Relaxed point defects in CdHgSeTe (I212121)

Each is one defect in a periodic cell, named by the atoms that it adds and removes. Nearby atoms may have rearranged, and its site needn't be the most stable one. Unless it was free, the lattice is the bulk crystal's, which may come from another functional.

One Se vacancy (Cd12Hg12Se11Te12, charge +2), relaxed in r2SCAN+rVV10:
47
Lattice="9.4988 3.1607 6.3059 9.4988 -3.1607 -6.3059 0 12.6428 0" pbc="T T T"
Se 9.488 4.751 -4.731
Cd 10.885 3.189 -3.16
Cd 8.066 6.277 -3.145
Cd 7.659 0.408 -2.735
Cd 11.297 9.061 -2.694
Se 3.287 1.509 -1.642
Se 15.709 1.625 -1.631
Te 6.306 4.712 -1.63
Te 12.673 4.734 -1.644
Se 3.171 7.883 -1.589
Se 15.783 7.93 -1.586
Te 6.328 10.95 -1.593
Te 12.725 11.108 -1.577
Se 9.547 1.635 -1.512
Se 9.421 7.821 -1.49
Hg 1.989 3.402 -0.461
Hg 17.032 12.386 -0.451
Hg 17.45 6.533 -0.073
Hg 11.064 0.041 0.019
Hg 4.887 0.096 0.029
Hg 14.142 3.054 0.043
Hg 7.951 3.17 0.022
Hg 4.784 6.424 -0.029
Hg 11.134 6.359 0.013
Hg 1.625 9.308 0.035
Hg 7.958 9.396 0.117
Hg 14.292 9.41 0.094
Te 15.867 4.75 1.463
Te 3.186 11.081 1.541
Se 6.393 1.612 1.568
Se 12.594 1.587 1.58
Te 3.137 4.785 1.599
Te 9.508 4.782 1.645
Se 6.313 7.899 1.57
Se 12.654 7.911 1.567
Te 9.503 11.082 1.645
Te 15.854 11.11 1.679
Cd 4.881 3.157 3.04
Cd 14.134 6.302 3.034
Cd 7.709 6.3 3.118
Cd 4.906 9.491 3.122
Cd 14.001 12.666 3.122
Cd 11.207 3.19 3.152
Cd 11.236 9.474 3.151
Cd 7.74 12.639 3.164
Te 9.43 7.908 4.657
Te 9.571 14.158 4.693

One Se vacancy (Cd12Hg12Se11Te12, charge -2), relaxed in r2SCAN+rVV10:
47
Lattice="9.4988 3.1607 6.3059 9.4988 -3.1607 -6.3059 0 12.6428 0" pbc="T T T"
Hg 10.189 -0.84 -5.804
Se 9.52 4.734 -4.731
Cd 10.976 3.084 -3.187
Cd 8.115 6.409 -3.201
Cd 10.453 10.098 -3.161
Cd 8.59 -0.418 -3.124
Se 15.792 1.569 -1.729
Te 6.363 4.762 -1.653
Te 12.681 4.721 -1.592
Se 3.204 7.92 -1.585
Se 15.829 7.867 -1.579
Se 9.519 8.01 -1.61
Te 12.705 11.01 -1.571
Te 6.351 11.152 -1.566
Se 9.515 1.588 -1.53
Se 3.019 1.725 -1.538
Hg 17.863 0.426 -0.256
Hg 4.569 0.131 -0.084
Hg 17.467 6.316 -0.058
Hg 11.173 0.128 0.014
Hg 7.945 3.103 0.049
Hg 14.442 3.115 -0.003
Hg 4.595 6.21 0.007
Hg 11.13 6.524 -0.028
Hg 7.803 9.317 0.015
Hg 1.662 9.465 0.068
Hg 14.431 9.501 0.095
Te 2.858 4.46 1.409
Se 6.287 1.573 1.536
Te 16.094 11.318 1.475
Se 12.77 1.616 1.575
Te 9.519 4.838 1.616
Se 6.119 7.906 1.56
Se 12.817 7.898 1.603
Te 9.533 10.982 1.564
Te 16.104 4.555 1.739
Te 2.908 11.345 1.751
Cd 4.766 3.184 3.048
Cd 11.315 3.2 3.138
Cd 7.705 6.456 3.136
Cd 4.734 9.616 3.115
Cd 7.723 12.575 3.058
Cd 14.188 6.156 3.16
Cd 11.265 9.423 3.191
Cd 14.215 12.642 3.156
Te 9.563 14.108 4.55
Te 9.591 7.77 4.764

One Se vacancy (Cd12Hg12Se11Te12, charge -1, atomic moments summing to 0.6 μB), relaxed in r2SCAN+rVV10:
47
Lattice="9.4988 3.1607 6.3059 9.4988 -3.1607 -6.3059 0 12.6428 0" pbc="T T T"
Hg 9.998 -0.895 -5.035
Se 9.504 4.723 -4.768
Cd 11.033 3.108 -3.275
Cd 8.052 6.352 -3.254
Cd 8.067 0.174 -3.081
Cd 11.024 9.472 -3.12
Se 15.855 1.579 -1.697
Te 12.687 4.743 -1.66
Te 6.34 4.756 -1.661
Se 9.485 7.938 -1.65
Te 6.385 11.072 -1.657
Se 3.223 7.865 -1.598
Se 15.825 7.92 -1.607
Te 12.715 11.1 -1.618
Se 9.582 1.648 -1.532
Se 2.968 1.774 -1.474
Hg 4.73 0.276 -0.254
Hg 17.547 6.384 -0.237
Hg 17.781 0.386 -0.064
Hg 14.338 3.034 -0.073
Hg 1.589 9.353 -0.059
Hg 7.942 3.148 0.017
Hg 11.122 6.433 -0.034
Hg 7.926 9.397 0.038
Hg 11.092 0.058 0.053
Hg 4.657 6.235 0.088
Hg 14.324 9.443 0.074
Te 2.905 4.481 1.375
Se 6.312 1.608 1.519
Te 15.863 4.792 1.535
Se 6.269 7.898 1.528
Te 3.175 11.162 1.467
Te 15.983 11.228 1.464
Se 12.716 1.602 1.551
Te 9.526 4.811 1.624
Se 12.695 7.918 1.579
Te 9.527 11.007 1.681
Cd 4.83 3.285 3
Cd 4.869 9.546 3.086
Cd 14.137 12.6 3.097
Cd 7.728 12.682 3.108
Cd 11.369 3.244 3.152
Cd 14.047 6.245 3.191
Cd 7.793 6.48 3.182
Cd 11.211 9.343 3.291
Te 9.569 14.216 4.591
Te 9.662 7.63 4.918

One Te vacancy (Cd12Hg12Se12Te11, charge +2), relaxed in r2SCAN+rVV10:
47
Lattice="9.4988 3.1607 6.3059 9.4988 -3.1607 -6.3059 0 12.6428 0" pbc="T T T"
Se 9.493 -1.559 -4.806
Se 9.497 4.742 -4.7
Cd 8.116 -0.02 -3.2
Cd 10.843 9.534 -3.193
Cd 10.9 3.16 -3.134
Cd 8.076 6.313 -3.142
Se 15.801 1.543 -1.595
Se 3.154 1.591 -1.599
Se 9.452 1.582 -1.56
Te 6.313 4.732 -1.627
Te 12.69 4.703 -1.611
Se 15.823 7.844 -1.558
Se 9.544 7.883 -1.577
Se 3.208 7.958 -1.558
Te 12.675 10.972 -1.596
Te 6.342 11.129 -1.587
Hg 11.457 0.447 -0.366
Hg 7.554 9.008 -0.347
Hg 17.46 0.088 -0.086
Hg 4.661 0.095 0.012
Hg 1.6 3.105 -0.035
Hg 14.317 3.082 0.014
Hg 7.922 3.152 0.019
Hg 11.115 6.341 -0.014
Hg 4.763 6.384 0.021
Hg 17.455 6.419 0.056
Hg 1.584 9.348 0.067
Hg 14.353 9.399 0.08
Se 6.308 1.596 1.513
Se 12.677 7.896 1.528
Se 12.693 1.606 1.606
Te 15.858 4.746 1.62
Te 3.138 4.756 1.61
Te 9.502 4.768 1.62
Se 6.296 7.903 1.638
Te 3.113 11.092 1.622
Te 15.899 11.108 1.61
Cd 4.863 3.144 3.118
Cd 11.226 3.187 3.139
Cd 14.086 6.299 3.12
Cd 4.837 9.522 3.141
Cd 14.143 12.659 3.137
Cd 7.728 6.275 3.158
Cd 11.576 9.189 3.471
Cd 7.408 12.952 3.458
Te 9.448 7.928 4.663
Te 9.559 14.159 4.668

One Te vacancy (Cd12Hg12Se12Te11, charge -2), relaxed in r2SCAN+rVV10:
47
Lattice="9.4988 3.1607 6.3059 9.4988 -3.1607 -6.3059 0 12.6428 0" pbc="T T T"
Se 9.493 4.714 -4.798
Se 9.51 -1.564 -4.69
Cd 10.849 3.1 -3.153
Cd 8.12 6.369 -3.227
Cd 8.018 -0.003 -3.059
Cd 11.007 9.474 -3.103
Cd 4.711 9.642 -3.096
Cd 14.205 -0.089 -3.044
Se 3.08 7.874 -1.802
Se 15.948 7.924 -1.796
Te 12.68 4.708 -1.66
Te 6.331 4.775 -1.676
Se 3.186 1.605 -1.612
Se 15.766 1.554 -1.605
Se 9.398 7.995 -1.618
Se 9.556 1.501 -1.525
Te 6.623 10.845 -1.386
Te 12.367 11.231 -1.366
Hg 14.281 9.508 -0.341
Hg 4.891 0.015 -0.245
Hg 11.026 6.473 -0.195
Hg 7.95 3.061 -0.095
Hg 17.431 6.38 -0.113
Hg 4.787 6.559 -0.094
Hg 17.394 0.151 0.041
Hg 1.657 9.338 -0.04
Hg 14.123 2.96 0.076
Hg 1.62 3.072 0.077
Hg 9.09 9.498 1.034
Hg 9.912 12.548 1.145
Se 12.771 7.876 1.385
Se 6.442 7.998 1.423
Se 6.203 1.678 1.525
Te 15.839 4.701 1.538
Te 3.206 11.098 1.525
Se 12.571 1.431 1.566
Te 3.213 4.82 1.566
Te 9.515 4.764 1.559
Te 15.784 11.051 1.556
Cd 11.195 9.341 2.926
Cd 7.621 6.289 3.046
Cd 4.926 9.42 3.033
Cd 7.813 12.84 2.996
Cd 11.29 3.151 3.096
Cd 14.104 6.329 3.073
Te 9.504 7.798 4.623
Te 9.517 14.277 4.736

One Te vacancy (Cd12Hg12Se12Te11, charge -1, atomic moments summing to 0.7 μB), relaxed in r2SCAN+rVV10:
47
Lattice="9.4988 3.1607 6.3059 9.4988 -3.1607 -6.3059 0 12.6428 0" pbc="T T T"
Se 9.508 -1.548 -4.736
Se 9.495 4.701 -4.716
Cd 8.124 6.402 -3.164
Cd 14.27 -0.117 -3.087
Cd 7.992 -0.033 -3.078
Cd 10.88 3.051 -3.111
Cd 10.979 9.512 -3.102
Se 3.085 7.87 -1.762
Se 15.947 7.945 -1.771
Te 12.678 4.711 -1.651
Te 6.329 4.771 -1.669
Se 15.779 1.536 -1.608
Se 3.178 1.61 -1.625
Se 9.533 1.437 -1.479
Se 9.408 8.051 -1.54
Te 6.577 10.834 -1.41
Te 12.395 11.256 -1.394
Hg 4.849 -0.002 -0.25
Hg 14.287 9.54 -0.315
Hg 11.024 6.461 -0.176
Hg 7.952 3.074 -0.094
Hg 17.405 6.425 -0.05
Hg 4.825 6.566 -0.08
Hg 17.428 0.109 0
Hg 14.131 2.944 0.045
Hg 1.631 3.101 0.037
Hg 1.645 9.31 0.016
Hg 10.124 12.382 0.924
Hg 8.865 9.667 0.955
Se 12.724 7.935 1.387
Se 12.534 1.411 1.543
Se 6.259 1.605 1.501
Te 15.805 4.7 1.55
Se 6.465 8.028 1.478
Te 3.179 11.107 1.547
Te 3.241 4.812 1.567
Te 9.511 4.762 1.567
Te 15.813 11.059 1.565
Cd 11.183 9.375 2.953
Cd 7.869 12.766 2.953
Cd 11.291 3.149 3.089
Cd 7.647 6.287 3.078
Cd 14.072 6.362 3.062
Cd 4.917 9.465 3.068
Cd 14.169 12.766 3.19
Te 9.477 7.877 4.619
Te 9.547 14.203 4.686

One interstitial Se atom (Cd12Hg12Se13Te12, charge -2), relaxed in r2SCAN+rVV10:
49
Lattice="9.4988 3.1607 6.3059 9.4988 -3.1607 -6.3059 0 12.6428 0" pbc="T T T"
Se 9.67 -1.733 -4.75
Se 9.524 4.765 -4.652
Te 6.302 1.112 -3.98
Cd 8.039 6.43 -3.213
Cd 10.965 3.211 -3.052
Cd 11.016 9.322 -3.131
Cd 8.309 -0.427 -2.946
Se 3.166 1.665 -1.677
Te 6.316 4.763 -1.732
Te 12.82 10.984 -1.732
Se 9.656 1.445 -1.568
Te 12.743 4.769 -1.559
Se 3.068 7.848 -1.612
Se 9.556 7.818 -1.552
Se 15.8 1.553 -1.536
Te 6.365 10.756 -1.455
Hg 14.598 9.298 -0.439
Hg 8.056 3.11 -0.25
Hg 4.756 0.047 -0.211
Hg 1.595 3.078 -0.088
Hg 4.781 6.413 -0.089
Hg 17.459 0.062 0.001
Hg 1.552 9.381 -0.043
Hg 11.395 12.616 0.022
Hg 14.474 3.252 0.137
Hg 11.271 6.485 0.181
Hg 8.06 9.2 0.197
Se 14.676 6.919 0.495
Hg 17.166 6.273 0.67
Se 6.151 1.876 1.23
Te 3.102 4.832 1.546
Te 3.233 11.005 1.524
Te 15.771 11.074 1.508
Te 9.488 11.248 1.469
Se 12.721 1.632 1.583
Te 9.48 4.725 1.564
Se 6.318 7.788 1.632
Se 12.035 8.306 1.885
Cd 7.674 13.035 2.664
Cd 13.811 6.663 2.997
Cd 11.23 3.172 3.145
Cd 4.871 3.297 3.069
Cd 14.034 12.597 3.135
Cd 7.775 6.249 3.207
Cd 5.056 9.585 3.195
Cd 10.558 9.639 3.521
Se 6.888 11.138 4.166
Te 9.468 14.209 4.605
Te 9.117 7.875 5.088

One interstitial Te atom (Cd12Hg12Se12Te13, charge -2), loosely relaxed in r2SCAN+rVV10:
49
Lattice="9.4988 3.1607 6.3059 9.4988 -3.1607 -6.3059 0 12.6428 0" pbc="T T T"
Se 9.696 -1.734 -4.746
Se 9.609 4.799 -4.607
Te 6.319 1.109 -3.919
Cd 8.014 6.431 -3.259
Cd 10.997 9.265 -3.145
Cd 10.978 3.168 -3.019
Cd 8.335 -0.451 -2.933
Te 12.752 11.083 -1.852
Te 6.306 4.762 -1.75
Se 3.077 7.833 -1.658
Se 3.124 1.585 -1.612
Te 12.762 4.714 -1.554
Se 9.536 7.788 -1.557
Se 9.662 1.422 -1.546
Se 15.806 1.542 -1.535
Te 6.379 10.741 -1.445
Hg 14.539 9.438 -0.605
Hg 8.055 3.114 -0.293
Hg 4.79 0.018 -0.174
Hg 1.586 3.111 -0.092
Hg 4.821 6.451 -0.115
Hg 1.584 9.367 -0.091
Hg 17.486 0.083 0.027
Hg 11.441 12.618 0.062
Hg 14.554 3.251 0.165
Hg 11.229 6.416 0.151
Hg 8.092 9.205 0.206
Te 14.668 7.018 0.539
Hg 17.261 6.302 0.76
Se 6.151 1.895 1.21
Te 3.103 4.884 1.496
Te 3.238 10.978 1.526
Te 15.764 11.09 1.47
Te 9.497 11.279 1.459
Se 12.756 1.652 1.588
Te 9.454 4.684 1.575
Se 6.349 7.783 1.631
Se 11.888 8.195 1.967
Cd 7.667 13.063 2.653
Cd 4.885 3.371 3.001
Cd 11.211 3.136 3.136
Cd 13.696 6.622 3.15
Cd 14.057 12.603 3.128
Cd 7.784 6.24 3.219
Cd 5.053 9.555 3.182
Cd 10.485 9.683 3.542
Se 6.897 11.126 4.106
Te 9.454 14.195 4.614
Te 9.091 7.88 5.112

One interstitial Hg atom (Cd12Hg13Se12Te12, charge +2), relaxed in r2SCAN+rVV10:
49
Lattice="9.4988 3.1607 6.3059 9.4988 -3.1607 -6.3059 0 12.6428 0" pbc="T T T"
Se 9.461 -1.632 -4.752
Se 9.572 4.796 -4.734
Cd 8.145 0.002 -3.17
Cd 10.904 3.163 -3.153
Cd 10.886 9.483 -3.156
Cd 8.143 6.315 -3.133
Te 6.327 11.08 -1.688
Se 3.219 1.536 -1.579
Se 9.574 1.525 -1.573
Se 15.844 1.55 -1.575
Te 12.685 4.694 -1.606
Te 6.372 4.784 -1.574
Se 3.182 7.88 -1.567
Se 15.829 7.884 -1.644
Se 9.461 7.956 -1.558
Te 12.637 11.054 -1.628
Hg 7.722 2.781 -0.231
Hg 11.128 6.462 -0.176
Hg 14.417 9.545 -0.152
Hg 1.64 9.43 -0.074
Hg 17.351 0.031 0.017
Hg 14.282 3.026 -0.021
Hg 4.773 6.45 0.031
Hg 7.851 9.445 -0.014
Hg 11.143 0.049 0.071
Hg 4.906 12.577 0.144
Hg 1.625 3.019 0.16
Hg 17.225 6.685 0.231
Te 9.407 4.696 1.463
Se 6.321 1.593 1.643
Se 12.68 1.601 1.567
Te 15.868 4.698 1.585
Te 3.176 4.781 1.609
Se 6.342 7.929 1.576
Se 12.717 7.953 1.573
Te 3.134 11.065 1.627
Te 9.481 11.054 1.589
Te 15.825 11.041 1.69
Cd 11.198 3.105 3.123
Cd 7.7 6.317 3.149
Hg 11.056 6.323 3.14
Cd 4.864 9.448 3.132
Cd 4.863 3.196 3.176
Cd 14.233 6.331 3.153
Cd 11.197 9.546 3.18
Cd 7.811 12.645 3.153
Cd 14.03 12.643 3.153
Te 9.484 14.235 4.715
Te 9.406 7.945 4.831

One interstitial Cd atom (Cd13Hg12Se12Te12, charge +2), relaxed in r2SCAN+rVV10:
49
Lattice="9.4988 3.1607 6.3059 9.4988 -3.1607 -6.3059 0 12.6428 0" pbc="T T T"
Se 9.486 -1.631 -4.765
Se 9.579 4.784 -4.745
Cd 8.168 -0.005 -3.177
Cd 10.909 3.151 -3.163
Cd 8.151 6.309 -3.15
Cd 10.891 9.469 -3.168
Se 15.851 7.86 -1.66
Te 6.339 11.075 -1.7
Se 3.217 1.545 -1.642
Se 9.592 1.512 -1.575
Se 15.855 1.544 -1.585
Te 12.688 4.685 -1.617
Te 6.384 4.782 -1.582
Se 3.201 7.868 -1.569
Se 9.471 7.941 -1.568
Te 12.65 11.036 -1.645
Hg 7.744 2.783 -0.246
Hg 11.112 6.428 -0.171
Hg 14.455 9.545 -0.195
Hg 1.64 9.411 -0.093
Hg 17.364 0.035 0.021
Hg 14.288 3.02 -0.034
Hg 4.776 6.419 0.042
Hg 7.851 9.428 -0.026
Hg 1.644 2.999 0.101
Hg 11.164 12.666 0.062
Hg 17.263 6.647 0.202
Hg 4.927 12.552 0.157
Te 9.417 4.68 1.48
Se 6.33 1.594 1.626
Se 12.695 1.581 1.555
Te 15.89 4.677 1.567
Te 3.169 4.757 1.597
Se 6.348 7.913 1.569
Se 12.703 7.92 1.579
Te 3.134 11.049 1.614
Te 9.486 11.041 1.574
Te 15.83 11.031 1.674
Cd 11.199 3.07 3.105
Cd 7.718 6.312 3.146
Cd 11.114 6.308 3.108
Cd 14.282 6.334 3.122
Cd 4.868 9.437 3.121
Cd 7.817 12.638 3.133
Cd 4.872 3.193 3.165
Cd 11.216 9.554 3.166
Cd 14.043 12.631 3.151
Te 9.483 14.222 4.709
Te 9.442 7.929 4.793

Hg in place of one Se atom (Cd12Hg13Se11Te12, charge -2), loosely relaxed in r2SCAN+rVV10:
48
Lattice="9.4988 3.1607 6.3059 9.4988 -3.1607 -6.3059 0 12.6428 0" pbc="T T T"
Hg 9.747 0.072 -5.35
Se 9.487 4.695 -4.737
Hg 8.965 10.154 -3.89
Cd 7.996 6.369 -3.281
Cd 11.027 3.134 -3.216
Cd 8.138 0.326 -3.136
Cd 11.173 8.957 -2.739
Se 15.852 1.455 -1.761
Te 6.326 4.724 -1.679
Se 3.295 7.92 -1.652
Te 6.398 11.161 -1.688
Te 12.727 4.725 -1.629
Se 15.718 7.962 -1.626
Te 12.652 11.057 -1.647
Se 2.881 1.716 -1.485
Se 9.555 1.764 -1.446
Se 9.498 7.478 -1.346
Hg 4.71 0.31 -0.269
Hg 14.465 2.986 -0.153
Hg 17.41 6.462 -0.161
Hg 8.01 9.368 -0.162
Hg 11.098 0.107 0.003
Hg 4.711 6.289 0.046
Hg 1.597 9.288 -0.032
Hg 7.934 3.271 0.098
Hg 14.327 9.561 0.127
Hg 11.235 6.131 0.305
Te 2.919 4.619 1.32
Te 16.132 11.288 1.332
Se 6.29 7.955 1.437
Se 6.266 1.634 1.496
Se 12.812 1.556 1.498
Te 3.194 11.102 1.458
Te 9.459 11.066 1.533
Te 15.716 4.865 1.55
Se 12.706 7.965 1.592
Te 9.519 4.666 1.906
Cd 4.733 3.279 2.954
Cd 7.642 12.642 3.049
Cd 14.286 12.559 3.027
Cd 7.633 6.467 3.15
Cd 4.88 9.51 3.059
Cd 11.247 9.568 3.137
Cd 11.435 2.968 3.248
Cd 13.943 6.26 3.253
Te 9.511 7.947 4.633
Te 9.528 14.012 4.58
Hg 9.101 4.084 5.73

Hg in place of one Se atom (Cd12Hg13Se11Te12, charge -1, atomic moments summing to 0.6 μB), relaxed in r2SCAN+rVV10:
48
Lattice="9.4988 3.1607 6.3059 9.4988 -3.1607 -6.3059 0 12.6428 0" pbc="T T T"
Hg 9.987 -0.248 -5.61
Se 9.469 4.72 -4.723
Hg 8.894 10.1 -3.749
Cd 8.204 0.251 -3.231
Cd 11.034 3.17 -3.219
Cd 8.019 6.399 -3.227
Cd 11.218 9.018 -2.666
Se 15.818 1.546 -1.802
Te 6.324 4.733 -1.677
Te 6.361 11.22 -1.671
Te 12.744 4.736 -1.637
Se 3.226 7.95 -1.638
Se 15.754 7.968 -1.621
Te 12.701 11.098 -1.593
Se 9.571 1.704 -1.532
Se 2.887 1.767 -1.485
Se 9.499 7.56 -1.306
Hg 18.181 0.754 -0.499
Hg 4.663 0.336 -0.217
Hg 17.479 6.478 -0.207
Hg 14.411 2.997 -0.102
Hg 7.923 9.418 -0.128
Hg 11.086 0.123 0.027
Hg 7.954 3.218 0.023
Hg 4.622 6.264 -0.02
Hg 1.597 9.328 0.045
Hg 14.354 9.528 0.129
Hg 11.253 6.161 0.273
Te 2.88 4.573 1.368
Se 6.23 7.928 1.405
Te 16.106 11.303 1.386
Se 6.303 1.631 1.49
Se 12.787 1.57 1.527
Te 15.831 4.822 1.512
Te 3.186 11.141 1.509
Se 12.754 7.936 1.599
Te 9.463 11.081 1.552
Te 9.513 4.659 1.823
Cd 4.763 3.233 2.943
Cd 7.68 6.494 3.068
Cd 4.912 9.519 3.06
Cd 11.263 9.547 3.108
Cd 14.258 12.592 3.08
Cd 7.678 12.675 3.08
Cd 11.427 3.056 3.231
Cd 14.022 6.213 3.223
Te 9.54 7.926 4.605
Te 9.552 14.105 4.624

Hg in place of one Te atom (Cd12Hg13Se12Te11, charge -2), loosely relaxed in r2SCAN+rVV10:
48
Lattice="9.4988 3.1607 6.3059 9.4988 -3.1607 -6.3059 0 12.6428 0" pbc="T T T"
Se 9.507 4.841 -4.911
Se 9.494 -1.582 -4.627
Cd 10.905 3.254 -3.334
Cd 8.062 6.315 -3.247
Cd 10.985 9.366 -3.201
Cd 7.951 -0.088 -3.035
Cd 4.784 9.645 -2.992
Se 3.029 7.876 -1.87
Se 9.431 1.742 -1.819
Te 12.683 4.688 -1.671
Se 9.403 7.933 -1.678
Te 12.661 11.057 -1.712
Se 3.168 1.554 -1.577
Se 15.737 1.583 -1.568
Te 6.322 4.768 -1.637
Se 15.655 7.833 -1.49
Te 6.718 10.788 -1.27
Hg 4.928 -0.008 -0.314
Hg 11.04 6.428 -0.234
Hg 4.68 6.561 -0.177
Hg 1.661 9.447 -0.178
Hg 17.445 6.425 -0.085
Hg 10.693 12.57 -0.066
Hg 17.404 0.197 0.037
Hg 7.987 3.075 -0.028
Hg 14.104 9.462 0.049
Hg 1.643 2.983 0.145
Hg 14.202 3.089 0.128
Hg 8.986 9.045 1.011
Se 6.338 7.906 1.444
Se 6.329 1.58 1.485
Te 3.228 4.807 1.53
Te 3.24 11.07 1.46
Se 12.739 1.502 1.633
Te 9.521 4.796 1.578
Te 15.872 4.752 1.627
Se 12.612 7.807 1.556
Te 15.792 11.101 1.594
Hg 9.506 11.664 2.159
Cd 4.907 9.426 3.044
Cd 4.916 3.132 3.093
Cd 11.282 3.138 3.062
Cd 7.602 6.277 3.087
Cd 10.98 9.278 3.053
Cd 14.097 6.307 3.153
Cd 7.442 12.78 3.417
Te 9.436 14.358 4.7
Te 9.431 7.7 4.778

Hg in place of one Te atom (Cd12Hg13Se12Te11, charge -1, atomic moments summing to 0.6 μB), loosely relaxed in r2SCAN+rVV10:
48
Lattice="9.4988 3.1607 6.3059 9.4988 -3.1607 -6.3059 0 12.6428 0" pbc="T T T"
Se 9.491 4.783 -4.831
Se 9.483 -1.571 -4.65
Cd 10.868 3.176 -3.251
Cd 8.059 6.31 -3.202
Cd 10.898 9.35 -3.196
Cd 7.953 -0.133 -3.003
Cd 4.77 9.576 -2.98
Se 2.998 7.856 -1.866
Se 9.414 1.666 -1.661
Te 12.666 4.691 -1.67
Se 15.748 1.53 -1.576
Se 3.126 1.556 -1.578
Te 6.301 4.73 -1.65
Se 15.761 7.82 -1.592
Se 9.343 7.956 -1.616
Te 12.615 10.996 -1.645
Te 6.678 10.76 -1.247
Hg 4.857 -0.044 -0.369
Hg 11.023 6.447 -0.254
Hg 4.689 6.532 -0.192
Hg 11.145 0.256 -0.095
Hg 17.457 6.387 -0.064
Hg 1.669 9.362 -0.083
Hg 17.425 0.163 0.034
Hg 14.302 3.152 0.043
Hg 14.23 9.394 0.018
Hg 1.62 3.03 0.126
Hg 7.901 3.106 0.058
Hg 8.894 9.118 1.071
Se 6.316 7.89 1.443
Se 6.218 1.569 1.48
Te 3.2 4.817 1.544
Se 12.643 7.803 1.501
Te 3.203 11.083 1.485
Te 9.511 4.804 1.577
Te 15.806 11.085 1.597
Se 12.828 1.62 1.683
Te 15.903 4.744 1.667
Hg 9.568 11.851 1.856
Cd 11.009 9.297 2.963
Cd 4.883 9.421 3.026
Cd 4.834 3.125 3.115
Cd 11.207 3.143 3.098
Cd 7.585 6.269 3.093
Cd 14.059 6.281 3.139
Cd 7.476 12.827 3.318
Te 9.448 7.731 4.718
Te 9.453 14.265 4.725

Cd in place of one Se atom (Cd13Hg12Se11Te12, charge +4), relaxed in r2SCAN+rVV10:
48
Lattice="9.4988 3.1607 6.3059 9.4988 -3.1607 -6.3059 0 12.6428 0" pbc="T T T"
Se 9.608 4.71 -4.677
Cd 8.139 6.262 -3.177
Cd 10.956 3.102 -3.109
Cd 11.332 9.1 -2.657
Cd 7.676 0.385 -2.629
Te 12.703 4.759 -1.663
Se 15.626 1.606 -1.633
Te 6.387 4.687 -1.649
Se 15.768 7.911 -1.582
Te 6.353 10.921 -1.561
Se 3.296 1.455 -1.524
Se 9.589 1.607 -1.469
Se 3.174 7.849 -1.514
Se 9.434 7.835 -1.513
Te 12.762 11.09 -1.461
Hg 17.002 12.329 -0.457
Hg 2.016 3.414 -0.427
Cd 17.127 3.251 -0.258
Hg 11.067 6.337 -0.052
Hg 4.853 6.372 -0.07
Hg 17.54 6.749 -0.092
Hg 7.996 3.166 0.029
Hg 1.645 9.354 0.065
Hg 8.014 9.387 0.107
Hg 4.968 12.667 0.12
Hg 11.044 12.669 0.069
Hg 13.865 3.174 0.224
Hg 14.366 9.39 0.169
Se 12.685 7.817 1.521
Se 6.315 7.909 1.519
Se 6.497 1.57 1.581
Te 3.208 4.779 1.606
Te 15.88 4.863 1.596
Te 3.195 11.088 1.587
Se 12.593 1.499 1.695
Te 9.599 4.717 1.656
Te 9.519 11.031 1.695
Te 15.897 11.101 1.724
Cd 4.771 2.927 2.93
Cd 7.662 6.193 2.889
Cd 11.47 9.572 2.995
Cd 4.939 9.482 3.087
Cd 11.252 3.159 3.24
Cd 7.785 12.6 3.221
Cd 14.045 12.594 3.211
Cd 13.974 6.384 3.26
Te 9.451 7.922 4.575
Te 9.575 14.148 4.728

Cd in place of one Se atom (Cd13Hg12Se11Te12, charge -2), loosely relaxed in r2SCAN+rVV10:
48
Lattice="9.4988 3.1607 6.3059 9.4988 -3.1607 -6.3059 0 12.6428 0" pbc="T T T"
Cd 9.353 -1.052 -5.045
Se 9.48 4.809 -4.754
Te 12.264 8.199 -4.458
Cd 10.92 3.175 -3.21
Cd 8.006 6.376 -3.196
Cd 14.148 6.494 -3.199
Cd 10.195 10.183 -2.779
Cd 8.181 -0.222 -2.713
Se 3.706 1.214 -2.06
Se 15.569 1.584 -1.883
Te 12.68 11.002 -1.685
Te 12.663 4.72 -1.58
Te 6.298 4.833 -1.564
Se 9.501 7.89 -1.589
Se 15.822 7.854 -1.628
Se 3.102 7.966 -1.589
Se 9.527 1.683 -1.466
Te 6.2 10.941 -1.433
Hg 2.045 2.046 -0.173
Hg 17.608 6.4 -0.182
Hg 11.238 0.112 -0.057
Hg 17.369 0.44 -0.126
Hg 14.472 3.127 -0.006
Hg 11.117 6.394 0.041
Hg 14.309 9.369 0.004
Hg 1.629 9.557 0.027
Hg 7.883 3.153 0.059
Hg 4.652 6.509 0.136
Hg 7.945 9.3 0.052
Hg 4.667 12.585 0.251
Te 2.845 4.759 1.261
Se 12.757 1.614 1.494
Te 9.537 11.09 1.545
Te 15.85 11.125 1.489
Se 6.259 1.629 1.588
Te 16.185 4.631 1.61
Se 12.687 7.923 1.588
Se 6.211 8.046 1.648
Te 9.448 4.832 1.68
Cd 4.55 3.282 2.867
Cd 14.342 6.366 2.968
Cd 11.204 3.086 3.066
Cd 7.742 12.64 3.108
Cd 14.078 12.595 3.092
Cd 7.654 6.464 3.211
Cd 11.163 9.462 3.205
Te 9.623 7.705 4.74
Te 9.431 14.238 4.653
